Relaxed surfaces of DyNi2Ge2 (I4/mmm)

Miller indices refer to the conventional cell with roughly a = 4.0 Å, c = 9.7 Å. A slab's termination, or an adsorbate's site, needn't be the most stable one. Unless it was free, the lattice is the bulk crystal's, which may come from another functional.

A (103) slab (3 Dy, 6 Ge and 6 Ni atoms), relaxed in RPBE:
15
Lattice="4.1136 0 0 -2.0568 7.8966 0 0 0 21.7575" pbc="T T F"
Ge 0.001 6.921 7.929
Ni 2.058 1.38 8.106
Ge 0.001 2.407 8.375
Dy 2.057 4.747 8.539
Ni 2.058 7.832 8.819
Ni 0 6.213 10.236
Ge 0 3.824 10.639
Dy 2.057 1.468 10.879
Ge 2.057 7.009 11.119
Ni 2.057 4.619 11.522
Ni -0.001 3 12.938
Dy 0 6.086 13.218
Ge -0.001 0.528 13.382
Ni 2.056 1.556 13.651
Ge 2.056 3.912 13.829

A (103) slab with N added as an adsorbate (6 Dy, 12 Ge, 1 N and 12 Ni atoms), relaxed in RPBE with the first 16 atoms held:
31
Lattice="2.0568 7.8966 0 -8.2273 0 0 0 0 21.7575" pbc="T T F"
Ge -4.113 6.921 6.679
Ge 0.001 6.921 6.679
Ni -6.17 1.38 6.856
Ni -2.056 1.38 6.856
Ge -4.113 2.407 7.125
Ge 0.001 2.407 7.125
Dy -6.17 4.747 7.289
Dy -2.057 4.747 7.289
Ni -6.17 7.832 7.569
Ni -2.056 7.832 7.569
Ni -4.113 6.213 8.986
Ni 0 6.213 8.986
Ge -4.114 3.824 9.389
Ge 0 3.824 9.389
Dy -6.17 1.468 9.629
Dy -2.057 1.468 9.629
Ge -6.172 7.019 9.828
Ge -2.053 7.005 9.881
Ni -6.168 4.597 10.219
Ni -2.06 4.632 10.277
Ni -4.102 2.982 11.654
Ni -0.038 3.078 11.656
Ge -0.02 0.697 11.957
Ge -4.092 0.52 12.115
Dy 0.153 6.136 12.164
Dy -4.263 6.162 12.158
Ni -6.156 1.493 12.433
Ni -2.073 1.584 12.431
Ge -6.169 3.794 12.565
Ge -2.082 3.93 12.569
N -6.16 5.563 13.131

A (103) slab with N added as an adsorbate (6 Dy, 12 Ge, 1 N and 12 Ni atoms), relaxed in RPBE with the first 16 atoms held:
31
Lattice="2.0568 7.8966 0 -8.2273 0 0 0 0 21.7575" pbc="T T F"
Ge -4.113 6.921 6.679
Ge 0.001 6.921 6.679
Ni -6.17 1.38 6.856
Ni -2.056 1.38 6.856
Ge -4.113 2.407 7.125
Ge 0.001 2.407 7.125
Dy -6.17 4.747 7.289
Dy -2.057 4.747 7.289
Ni -6.17 7.832 7.569
Ni -2.056 7.832 7.569
Ni -4.113 6.213 8.986
Ni 0 6.213 8.986
Ge -4.114 3.824 9.389
Ge 0 3.824 9.389
Dy -6.17 1.468 9.629
Dy -2.057 1.468 9.629
Ge -6.174 6.999 9.785
Ge -2.05 7.023 9.848
Ni -2.057 4.652 10.203
Ni -6.165 4.589 10.442
Ni -4.113 2.877 11.635
Ni -0.036 2.975 11.631
Ge -0.039 0.606 11.939
Dy -4.145 6.118 12.022
Dy 0.04 6.076 12.019
Ge -4.072 0.464 12.132
Ni -6.169 1.331 12.441
Ni -2.063 1.517 12.446
Ge -2.086 3.855 12.493
N -6.154 5.449 12.632
Ge -6.185 3.592 12.692
